Relaxed crystal structures

Zn2FeScO5 (Pnma), relaxed in r2SCAN+U:
{"group": "Pnma", "cell": {"a": 11.289, "b": 3.265, "c": 22.625}, "sites": [["Sc", "4c", 0.8749, 0.25, 0.0061], ["Sc", "4c", 0.3759, 0.25, -0.0025], ["O", "4c", 0.7887, 0.75, 0.0514], ["O", "4c", 0.0503, 0.25, 0.0422], ["O", "4c", 0.2886, 0.75, 0.04], ["O", "4c", 0.5383, 0.25, 0.0448], ["Fe", "4c", 0.7944, 0.75, 0.1391], ["Zn", "4c", 0.0521, 0.25, 0.1295], ["Zn", "4c", 0.2922, 0.75, 0.126], ["Zn", "4c", 0.5392, 0.25, 0.1313], ["O", "4c", 0.879, 0.25, 0.1442], ["O", "4c", 0.1298, 0.75, 0.1591], ["O", "4c", 0.3715, 0.25, 0.1529], ["O", "4c", 0.6264, 0.75, 0.1551], ["Zn", "4c", 0.8736, 0.25, 0.2594], ["Fe", "4c", 0.1262, 0.75, 0.2487], ["O", "4c", 0.7929, 0.75, 0.2359], ["O", "4c", 0.0447, 0.25, 0.2509]]}

Zn2FeScO5 (Pnnm), relaxed in r2SCAN+U:
{"group": "Pnnm", "cell": {"a": 22.413, "b": 5.676, "c": 3.287}, "sites": [["Sc", "2a", 0, 0, 0], ["Sc", "2d", 0, 0.5, 0.5], ["O", "4g", 0.048, 0.8346, 0.5], ["O", "4g", 0.0417, 0.3315, 0], ["Fe", "4g", 0.1385, 0.8381, 0.5], ["Zn", "4g", 0.1282, 0.3392, 0], ["O", "4g", 0.1448, 1.0028, 0], ["O", "4g", 0.1508, 0.5006, 0.5], ["Zn", "4g", 0.2544, 0.005, 0], ["O", "4g", 0.2347, 0.8449, 0.5]]}

Zn2FeScO5 (Pc), relaxed in r2SCAN+U:
{"group": "Pc", "cell": {"a": 11.49, "b": 13.031, "c": 5.642, "beta": 99.45}, "sites": [["Sc", "2a", 0.0216, 0.9364, 0.0064], ["Sc", "2a", 0.009, 0.1885, 0.003], ["Sc", "2a", 0.9938, 0.4366, 0.9974], ["Sc", "2a", 0.9992, 0.6883, 0.9973], ["O", "2a", 0.1081, 0.9327, 0.3733], ["Fe", "2a", 0.2838, 0.9358, 0.4245], ["O", "2a", 0.476, 0.9382, 0.4895], ["Zn", "2a", 0.757, 0.9391, 0.5893], ["O", "2a", 0.9291, 0.9399, 0.6456], ["O", "2a", 0.0974, 0.1945, 0.3639], ["Zn", "2a", 0.2721, 0.1945, 0.4208], ["O", "2a", 0.4952, 0.1877, 0.4959], ["Zn", "2a", 0.7476, 0.1827, 0.579], ["O", "2a", 0.9203, 0.1826, 0.6369], ["O", "2a", 0.082, 0.4395, 0.3599], ["Zn", "2a", 0.2551, 0.439, 0.4175], ["O", "2a", 0.5295, 0.4367, 0.5077], ["Fe", "2a", 0.7242, 0.4361, 0.5694], ["O", "2a", 0.8997, 0.4346, 0.6341], ["O", "2a", 0.0888, 0.6827, 0.3593], ["Zn", "2a", 0.262, 0.6828, 0.4156], ["O", "2a", 0.5113, 0.6898, 0.5007], ["Zn", "2a", 0.7363, 0.6937, 0.5755], ["O", "2a", 0.9107, 0.6923, 0.6334], ["O", "2a", 0.2912, 0.9382, 0.0931], ["Zn", "2a", 0.5263, 0.9397, 0.1766], ["O", "2a", 0.7, 0.9394, 0.2412], ["O", "2a", 0.3151, 0.191, 0.097], ["Fe", "2a", 0.5077, 0.1858, 0.1679], ["O", "2a", 0.6863, 0.1809, 0.229], ["O", "2a", 0.3096, 0.4393, 0.1071], ["Zn", "2a", 0.4849, 0.4391, 0.1603], ["O", "2a", 0.7081, 0.4383, 0.2308], ["O", "2a", 0.3218, 0.6811, 0.1068], ["Fe", "2a", 0.5008, 0.6871, 0.165], ["O", "2a", 0.6919, 0.6911, 0.2218]]}

Zn2FeScO5 (Pmc21), relaxed in r2SCAN+U:
{"group": "Pmc2_1", "cell": {"a": 3.27, "b": 5.649, "c": 22.592}, "sites": [["Sc", "2a", 0, -0.0053, 0.001], ["Sc", "2b", 0.5, 0.4934, -0.0011], ["O", "2b", 0.5, 0.8231, 0.0471], ["O", "2a", 0, 0.3314, 0.0427], ["Fe", "2b", 0.5, 0.8314, 0.1351], ["Zn", "2a", 0, 0.3346, 0.1296], ["O", "2a", 0, -0.0068, 0.1427], ["O", "2b", 0.5, 0.5005, 0.152], ["Zn", "2a", 0, -0.0027, 0.2563], ["Fe", "2b", 0.5, 0.5012, 0.2494], ["O", "2b", 0.5, 0.8327, 0.2341], ["O", "2a", 0, 0.3382, 0.2429], ["O", "2a", 0, 0.0021, 0.3441], ["O", "2b", 0.5, 0.5077, 0.3386], ["Zn", "2b", 0.5, 0.8384, 0.3696], ["Zn", "2a", 0, 0.3383, 0.3674], ["O", "2b", 0.5, 0.8425, 0.4563], ["O", "2a", 0, 0.3364, 0.4544]]}

Zn2FeScO5 (P2/m), relaxed in r2SCAN+U:
{"group": "P2/m", "cell": {"a": 5.648, "b": 3.269, "c": 22.679, "beta": 94.78}, "sites": [["Fe", "2n", 0.1845, 0.5, 0.057], ["Zn", "2m", 0.6902, 0, 0.0638], ["O", "2m", 0.3446, 0, 0.05], ["O", "2n", 0.8477, 0.5, 0.0412], ["O", "2n", 0.2074, 0.5, 0.1458], ["O", "2m", 0.715, 0, 0.1513], ["Zn", "2n", 0.8871, 0.5, 0.1773], ["Zn", "2m", 0.3867, 0, 0.175], ["O", "2n", 0.9119, 0.5, 0.2636], ["O", "2m", 0.4176, 0, 0.2617], ["Sc", "2m", 0.7641, 0, 0.3087], ["Sc", "2n", 0.2624, 0.5, 0.3064], ["O", "2n", 0.6077, 0.5, 0.3545], ["O", "2m", 0.115, 0, 0.35], ["Fe", "2n", 0.6455, 0.5, 0.4428], ["Zn", "2m", 0.1474, 0, 0.4371], ["O", "2m", 0.8102, 0, 0.4497], ["O", "2n", 0.3199, 0.5, 0.4592]]}

ZnFeScO4 (P4122), relaxed in r2SCAN+U:
{"group": "P4_122", "cell": {"a": 6.07, "c": 8.581}, "sites": [["Fe", "4a", 0, 0.2418, 0], ["Sc", "4b", 0.5, 0.2405, 0], ["Zn", "4c", 0.2517, 0.2517, 0.375], ["O", "8d", 0.9885, 0.2428, 0.2367], ["O", "8d", 0.5247, 0.2443, 0.2446]]}

Zn2FeScO5 (Pca21), relaxed in r2SCAN+U:
{"group": "Pca2_1", "cell": {"a": 5.659, "b": 6.532, "c": 22.583}, "sites": [["Sc", "4a", 0.2527, 0.8734, 0.001], ["Sc", "4a", 0.2543, 0.3767, 0.9985], ["O", "4a", 0.5881, 0.8699, 0.0471], ["O", "4a", 0.5855, 0.3784, 0.0425], ["Fe", "4a", 0.584, 0.8735, 0.1349], ["Zn", "4a", 0.5835, 0.3775, 0.1295], ["O", "4a", 0.2529, 0.8795, 0.1426], ["O", "4a", 0.2506, 0.3735, 0.1518], ["Zn", "4a", 0.25, 0.8779, 0.2562], ["Fe", "4a", 0.2485, 0.3731, 0.2491], ["O", "4a", 0.5821, 0.8742, 0.234], ["O", "4a", 0.5804, 0.3788, 0.2427], ["O", "4a", 0.2495, 0.8759, 0.344], ["O", "4a", 0.2446, 0.3715, 0.3384], ["Zn", "4a", 0.5812, 0.8764, 0.3698], ["Zn", "4a", 0.5797, 0.3754, 0.3667], ["O", "4a", 0.5802, 0.878, 0.4565], ["O", "4a", 0.5796, 0.3726, 0.4538]]}

Zn2FeScO5 (Pmc21), relaxed in r2SCAN+U:
{"group": "Pmc2_1", "cell": {"a": 3.264, "b": 11.305, "c": 22.571}, "sites": [["Sc", "2a", 0, -0.0022, 0.0052], ["Sc", "2b", 0.5, 0.2495, 0.002], ["Sc", "2a", 0, 0.4986, 0.9947], ["Sc", "2b", 0.5, 0.7463, 0.9983], ["O", "2b", 0.5, 0.9084, 0.049], ["O", "2a", 0, 0.1676, 0.0477], ["O", "2b", 0.5, 0.4204, 0.0408], ["O", "2a", 0, 0.6617, 0.042], ["Fe", "2b", 0.5, 0.9133, 0.1361], ["Fe", "2a", 0, 0.1717, 0.137], ["Zn", "2b", 0.5, 0.425, 0.1278], ["Zn", "2a", 0, 0.663, 0.1282], ["O", "2a", 0, -0.0012, 0.1384], ["O", "2b", 0.5, 0.2532, 0.1403], ["O", "2a", 0, 0.5005, 0.1567], ["O", "2b", 0.5, 0.7483, 0.1533], ["Zn", "2a", 0, 0.0036, 0.2578], ["Zn", "2b", 0.5, 0.2426, 0.2554], ["Fe", "2a", 0, 0.4971, 0.2479], ["Fe", "2b", 0.5, 0.7544, 0.2501], ["O", "2b", 0.5, 0.9188, 0.2324], ["O", "2a", 0, 0.165, 0.2288], ["O", "2b", 0.5, 0.4154, 0.2469], ["O", "2a", 0, 0.6698, 0.2463], ["O", "2a", 0, -0.0006, 0.3447], ["O", "2b", 0.5, 0.2457, 0.3436], ["O", "2a", 0, 0.5041, 0.3385], ["O", "2b", 0.5, 0.757, 0.3385], ["Zn", "2b", 0.5, 0.9194, 0.373], ["Zn", "2a", 0, 0.1661, 0.3711], ["Zn", "2b", 0.5, 0.4164, 0.3635], ["Zn", "2a", 0, 0.6701, 0.3664], ["O", "2b", 0.5, 0.9208, 0.4596], ["O", "2a", 0, 0.1643, 0.4575], ["O", "2b", 0.5, 0.4162, 0.4509], ["O", "2a", 0, 0.6729, 0.4534]]}

Zn2FeScO5 (P63mc), relaxed in r2SCAN+U:
{"group": "P6_3mc", "cell": {"a": 3.278, "c": 22.371}, "sites": [["Sc", "2a", 0, 0, 0], ["O", "2b", "1/3", "2/3", 0.0449], ["Fe", "2b", "1/3", "2/3", 0.1342], ["O", "2a", 0, 0, 0.1346], ["O", "2b", "1/3", "2/3", 0.2254], ["Zn", "2a", 0, 0, 0.2523], ["O", "2a", 0, 0, 0.3405], ["Zn", "2b", "1/3", "2/3", 0.3674], ["O", "2b", "1/3", "2/3", 0.4552]]}

Zn2FeScO5 (Pm), relaxed in r2SCAN+U:
{"group": "Pm", "cell": {"a": 5.65, "b": 3.27, "c": 45.247, "beta": 94.32}, "sites": [["Sc", "1a", 0, 0, 0.0006], ["Sc", "1b", 0.4983, 0.5, 0.999], ["O", "1b", 0.8416, 0.5, 0.0236], ["O", "1a", 0.3504, 0, 0.0211], ["Fe", "1b", 0.8784, 0.5, 0.0677], ["Zn", "1a", 0.3804, 0, 0.0645], ["O", "1a", 0.0435, 0, 0.071], ["O", "1b", 0.551, 0.5, 0.0763], ["O", "1b", 0.9112, 0.5, 0.1164], ["O", "1a", 0.4189, 0, 0.1228], ["Fe", "1b", 0.585, 0.5, 0.1247], ["Zn", "1a", 0.0793, 0, 0.1282], ["O", "1b", 0.6284, 0.5, 0.1689], ["O", "1a", 0.106, 0, 0.1719], ["Sc", "1b", 0.9653, 0.5, 0.1945], ["Sc", "1a", 0.4616, 0, 0.1903], ["O", "1a", 0.7988, 0, 0.2164], ["O", "1b", 0.3212, 0.5, 0.2133], ["Fe", "1a", 0.8429, 0, 0.2603], ["Zn", "1b", 0.3484, 0.5, 0.2566], ["O", "1b", 0.0096, 0.5, 0.2627], ["O", "1a", 0.5156, 0, 0.2693], ["O", "1a", 0.8784, 0, 0.3087], ["O", "1b", 0.3852, 0.5, 0.3157], ["Fe", "1a", 0.5513, 0, 0.3173], ["Zn", "1b", 0.0455, 0.5, 0.3209], ["O", "1a", 0.5966, 0, 0.3614], ["O", "1b", 0.0726, 0.5, 0.3645], ["Sc", "1a", 0.9325, 0, 0.3872], ["Sc", "1b", 0.4289, 0.5, 0.3828], ["O", "1b", 0.7657, 0.5, 0.409], ["O", "1a", 0.2888, 0, 0.4058], ["Fe", "1b", 0.8102, 0.5, 0.4529], ["Zn", "1a", 0.316, 0, 0.4491], ["O", "1a", 0.9771, 0, 0.4552], ["O", "1b", 0.4829, 0.5, 0.4618], ["O", "1b", 0.8456, 0.5, 0.5013], ["O", "1a", 0.3526, 0, 0.5082], ["Fe", "1b", 0.5184, 0.5, 0.5098], ["Zn", "1a", 0.013, 0, 0.5134], ["O", "1b", 0.5633, 0.5, 0.554], ["O", "1a", 0.0402, 0, 0.557], ["Sc", "1b", 0.8998, 0.5, 0.5796], ["Sc", "1a", 0.396, 0, 0.5755], ["O", "1a", 0.7338, 0, 0.6015], ["O", "1b", 0.2554, 0.5, 0.5984], ["Fe", "1a", 0.7767, 0, 0.6453], ["Zn", "1b", 0.2817, 0.5, 0.6419], ["O", "1b", 0.9427, 0.5, 0.648], ["O", "1a", 0.4506, 0, 0.6541], ["O", "1a", 0.8099, 0, 0.6946], ["O", "1b", 0.3159, 0.5, 0.6994], ["Fe", "1a", 0.4811, 0, 0.7021], ["Zn", "1b", 0.9798, 0.5, 0.7062], ["O", "1a", 0.5161, 0, 0.7468], ["O", "1b", 1.0122, 0.5, 0.7502], ["Zn", "1a", 0.8541, 0, 0.7628], ["Zn", "1b", 0.357, 0.5, 0.7613], ["O", "1a", 0.8813, 0, 0.8064], ["O", "1b", 0.3841, 0.5, 0.8052], ["Zn", "1b", 0.0588, 0.5, 0.8192], ["Zn", "1a", 0.5553, 0, 0.8196], ["O", "1b", 0.0844, 0.5, 0.8629], ["O", "1a", 0.5824, 0, 0.8633], ["Zn", "1a", 0.9258, 0, 0.8764], ["Zn", "1b", 0.4249, 0.5, 0.877], ["O", "1a", 0.9526, 0, 0.9201], ["O", "1b", 0.4513, 0.5, 0.9207], ["Zn", "1b", 0.1245, 0.5, 0.9341], ["Zn", "1a", 0.6283, 0, 0.9339], ["O", "1b", 0.1472, 0.5, 0.9777], ["O", "1a", 0.6578, 0, 0.9773]]}

Zn2FeScO5 (Pbam), relaxed in r2SCAN+U:
{"group": "Pbam", "cell": {"a": 22.477, "b": 11.303, "c": 3.269}, "sites": [["Sc", "2a", 0, 0, 0], ["Sc", "2c", 0, 0.5, 0], ["Sc", "4h", 0.0143, 0.7486, 0.5], ["O", "4g", 0.0533, 0.6545, 0], ["O", "4h", 0.05, 0.9272, 0.5], ["O", "4g", 0.0341, 0.1748, 0], ["O", "4h", 0.0394, 0.4083, 0.5], ["Fe", "4g", 0.1416, 0.6645, 0], ["Fe", "4h", 0.1394, 0.9276, 0.5], ["Zn", "4g", 0.1206, 0.1796, 0], ["Zn", "4h", 0.1254, 0.4136, 0.5], ["O", "4h", 0.1357, 0.7541, 0.5], ["O", "4g", 0.1452, 1.0117, 0], ["O", "4h", 0.1531, 0.2498, 0.5], ["O", "4g", 0.153, 0.4946, 0], ["Zn", "4h", 0.2591, 0.7527, 0.5], ["Zn", "4g", 0.2534, 0.001, 0], ["O", "4g", 0.2319, 0.673, 0], ["O", "4h", 0.2313, 0.9175, 0.5]]}

Zn2FeScO5 (P-3m1), relaxed in r2SCAN+U:
{"group": "P-3m1", "cell": {"a": 3.277, "c": 22.396}, "sites": [["Zn", "2c", 0, 0, 0.2478], ["Zn", "2d", "1/3", "2/3", 0.1324], ["Fe", "2d", "1/3", "2/3", 0.3659], ["Sc", "1a", 0, 0, 0], ["Sc", "1b", 0, 0, 0.5], ["O", "2c", 0, 0, 0.16], ["O", "2c", 0, 0, 0.3663], ["O", "2d", "1/3", "2/3", 0.0451], ["O", "2d", "1/3", "2/3", 0.2753], ["O", "2d", "1/3", "2/3", 0.4555]]}

Zn2FeScO5 (P3m1), relaxed in r2SCAN+U:
{"group": "P3m1", "cell": {"a": 3.281, "c": 22.318}, "sites": [["Zn", "1a", 0, 0, 0], ["Zn", "1a", 0, 0, 0.2305], ["Zn", "1b", "1/3", "2/3", 0.1152], ["Zn", "1b", "1/3", "2/3", 0.3458], ["Fe", "1a", 0, 0, 0.464], ["Fe", "1c", "2/3", "1/3", 0.7328], ["Sc", "1b", "1/3", "2/3", 0.5986], ["Sc", "1b", "1/3", "2/3", 0.8672], ["O", "1a", 0, 0, 0.1419], ["O", "1a", 0, 0, 0.3725], ["O", "1a", 0, 0, 0.5533], ["O", "1a", 0, 0, 0.9118], ["O", "1b", "1/3", "2/3", 0.0266], ["O", "1b", "1/3", "2/3", 0.2572], ["O", "1b", "1/3", "2/3", 0.4633], ["O", "1b", "1/3", "2/3", 0.7317], ["O", "1c", "2/3", "1/3", 0.6424], ["O", "1c", "2/3", "1/3", 0.8221]]}

Zn2FeScO5 (Pm), relaxed in r2SCAN+U:
{"group": "Pm", "cell": {"a": 16.915, "b": 3.257, "c": 11.491, "beta": 99.43}, "sites": [["Sc", "1a", 0.003, 0, 0.025], ["Sc", "1b", 0.1711, 0.5, 0.0253], ["Sc", "1a", 0.3353, 0, 1.0085], ["Sc", "1b", 0.4992, 0.5, 0.998], ["Sc", "1a", 0.6666, 0, 0.9926], ["Sc", "1b", 0.8339, 0.5, 0.0028], ["O", "1b", 0.9504, 0.5, 0.1084], ["Fe", "1b", 0.9724, 0.5, 0.2842], ["O", "1b", 0.9972, 0.5, 0.4745], ["Zn", "1b", 0.0314, 0.5, 0.7617], ["O", "1b", 0.0483, 0.5, 0.9346], ["O", "1a", 0.1247, 0, 0.1126], ["Fe", "1a", 0.1467, 0, 0.2902], ["O", "1a", 0.1612, 0, 0.471], ["Zn", "1a", 0.1933, 0, 0.7581], ["O", "1a", 0.2123, 0, 0.9302], ["O", "1b", 0.2952, 0.5, 0.1015], ["Zn", "1b", 0.3168, 0.5, 0.2747], ["O", "1b", 0.3339, 0.5, 0.507], ["Zn", "1b", 0.3556, 0.5, 0.743], ["O", "1b", 0.378, 0.5, 0.9154], ["O", "1a", 0.4581, 0, 0.0903], ["Zn", "1a", 0.4778, 0, 0.263], ["O", "1a", 0.5048, 0, 0.5361], ["Fe", "1a", 0.5245, 0, 0.727], ["O", "1a", 0.5418, 0, 0.9014], ["O", "1b", 0.621, 0.5, 0.0806], ["Zn", "1b", 0.6391, 0.5, 0.254], ["O", "1b", 0.6729, 0.5, 0.5406], ["Fe", "1b", 0.6979, 0.5, 0.7236], ["O", "1b", 0.714, 0.5, 0.9029], ["O", "1a", 0.7846, 0, 0.0872], ["Zn", "1a", 0.8025, 0, 0.2616], ["O", "1a", 0.8358, 0, 0.505], ["Zn", "1a", 0.8702, 0, 0.7473], ["O", "1a", 0.8864, 0, 0.9212], ["O", "1a", 0.0306, 0, 0.2872], ["Zn", "1a", 0.0589, 0, 0.5285], ["O", "1a", 0.0769, 0, 0.702], ["O", "1b", 0.2033, 0.5, 0.2952], ["Zn", "1b", 0.22, 0.5, 0.5239], ["O", "1b", 0.239, 0.5, 0.6993], ["O", "1a", 0.3766, 0, 0.328], ["Fe", "1a", 0.3899, 0, 0.506], ["O", "1a", 0.4093, 0, 0.6948], ["O", "1b", 0.5373, 0.5, 0.3149], ["Zn", "1b", 0.5575, 0.5, 0.4893], ["O", "1b", 0.5813, 0.5, 0.7173], ["O", "1a", 0.6977, 0, 0.3104], ["Zn", "1a", 0.7182, 0, 0.4867], ["O", "1a", 0.7525, 0, 0.7158], ["O", "1b", 0.865, 0.5, 0.3133], ["Fe", "1b", 0.8904, 0.5, 0.5105], ["O", "1b", 0.9164, 0.5, 0.6891]]}

Zn2FeScO5 (Pm), relaxed in r2SCAN+U:
{"group": "Pm", "cell": {"a": 11.309, "b": 3.263, "c": 22.889, "beta": 80.31}, "sites": [["Sc", "1a", 0.998, 0, 0.0062], ["Sc", "1b", 0.2493, 0.5, 0.0055], ["Sc", "1a", 0.5002, 0, 0.9989], ["Sc", "1b", 0.7481, 0.5, 1.0006], ["O", "1b", 0.893, 0.5, 0.0509], ["O", "1a", 0.1506, 0, 0.0502], ["O", "1b", 0.4073, 0.5, 0.0447], ["O", "1a", 0.6496, 0, 0.0448], ["Fe", "1b", 0.8683, 0.5, 0.1379], ["Fe", "1a", 0.1254, 0, 0.14], ["Zn", "1b", 0.3805, 0.5, 0.132], ["Zn", "1a", 0.6189, 0, 0.1307], ["O", "1a", 0.9521, 0, 0.1414], ["O", "1b", 0.2054, 0.5, 0.1419], ["O", "1a", 0.4477, 0, 0.16], ["O", "1b", 0.6965, 0.5, 0.1561], ["O", "1a", 0.583, 0, 0.2506], ["O", "1b", 0.3291, 0.5, 0.249], ["O", "1a", 0.0897, 0, 0.232], ["O", "1b", 0.8409, 0.5, 0.2344], ["Fe", "1b", 0.6696, 0.5, 0.2503], ["Fe", "1a", 0.4094, 0, 0.2513], ["Zn", "1b", 0.1535, 0.5, 0.2617], ["Zn", "1a", 0.9178, 0, 0.2595], ["O", "1b", 0.648, 0.5, 0.3375], ["O", "1a", 0.3833, 0, 0.341], ["O", "1b", 0.1277, 0.5, 0.3494], ["O", "1a", 0.8908, 0, 0.346], ["Sc", "1a", 0.542, 0, 0.3801], ["Sc", "1b", 0.2887, 0.5, 0.3878], ["Sc", "1a", 0.0356, 0, 0.395], ["Sc", "1b", 0.7887, 0.5, 0.3878], ["O", "1b", 0.9298, 0.5, 0.4386], ["O", "1a", 0.1933, 0, 0.4352], ["O", "1b", 0.4497, 0.5, 0.4263], ["O", "1a", 0.6867, 0, 0.4298], ["Fe", "1b", 0.9078, 0.5, 0.5252], ["Fe", "1a", 0.1679, 0, 0.5245], ["Zn", "1b", 0.4239, 0.5, 0.5136], ["Zn", "1a", 0.6594, 0, 0.516], ["O", "1a", 0.9937, 0, 0.5265], ["O", "1b", 0.2479, 0.5, 0.5273], ["O", "1a", 0.4875, 0, 0.5438], ["O", "1b", 0.7364, 0.5, 0.5416], ["O", "1b", 0.8799, 0.5, 0.6207], ["O", "1a", 0.1296, 0, 0.6165], ["O", "1b", 0.3717, 0.5, 0.634], ["O", "1a", 0.6248, 0, 0.6343], ["Zn", "1a", 0.9586, 0, 0.6449], ["Zn", "1b", 0.1966, 0.5, 0.6443], ["Fe", "1a", 0.4516, 0, 0.6355], ["Fe", "1b", 0.7088, 0.5, 0.6373], ["O", "1a", 0.9261, 0, 0.7319], ["O", "1b", 0.1705, 0.5, 0.7323], ["O", "1a", 0.4263, 0, 0.7266], ["O", "1b", 0.6814, 0.5, 0.7258], ["Zn", "1b", 0.8347, 0.5, 0.7576], ["Zn", "1a", 0.0825, 0, 0.7605], ["Zn", "1b", 0.3324, 0.5, 0.7546], ["Zn", "1a", 0.5836, 0, 0.7529], ["O", "1b", 0.8038, 0.5, 0.8445], ["O", "1a", 0.0537, 0, 0.8475], ["O", "1b", 0.3031, 0.5, 0.8429], ["O", "1a", 0.5533, 0, 0.8404], ["Zn", "1a", 0.8779, 0, 0.8721], ["Zn", "1b", 0.1283, 0.5, 0.8743], ["Zn", "1a", 0.3766, 0, 0.8702], ["Zn", "1b", 0.6272, 0.5, 0.868], ["O", "1a", 0.8503, 0, 0.9588], ["O", "1b", 0.0948, 0.5, 0.9616], ["O", "1a", 0.3447, 0, 0.9575], ["O", "1b", 0.6001, 0.5, 0.9544]]}

Zn2FeScO5 (C2/m), relaxed in r2SCAN+U:
{"group": "C2/m", "cell": {"a": 45.518, "b": 3.268, "c": 5.647, "beta": 96.74}, "sites": [["Zn", "4i", 0.0652, 0, 0.7305], ["Zn", "4i", 0.3143, 0, 0.6554], ["Zn", "4i", 0.3784, 0, 0.3762], ["Zn", "4i", 0.4337, 0, 0.7717], ["Fe", "4i", 0.1256, 0, 0.1241], ["Fe", "4i", 0.1824, 0, 0.8482], ["Sc", "2a", 0, 0, 0], ["Sc", "2d", 0, 0.5, 0.5], ["Sc", "4i", 0.2519, 0, 0.2527], ["O", "4i", 0.022, 0, 0.6891], ["O", "4i", 0.0811, 0, 0.0746], ["O", "4i", 0.1334, 0, 0.7983], ["O", "4i", 0.1739, 0, 0.1713], ["O", "4i", 0.2263, 0, 0.9058], ["O", "4i", 0.2708, 0, 0.614], ["O", "4i", 0.3201, 0, 0.3183], ["O", "4i", 0.3713, 0, 0.7095], ["O", "4i", 0.4222, 0, 0.4233], ["O", "4i", 0.4771, 0, 0.8137]]}
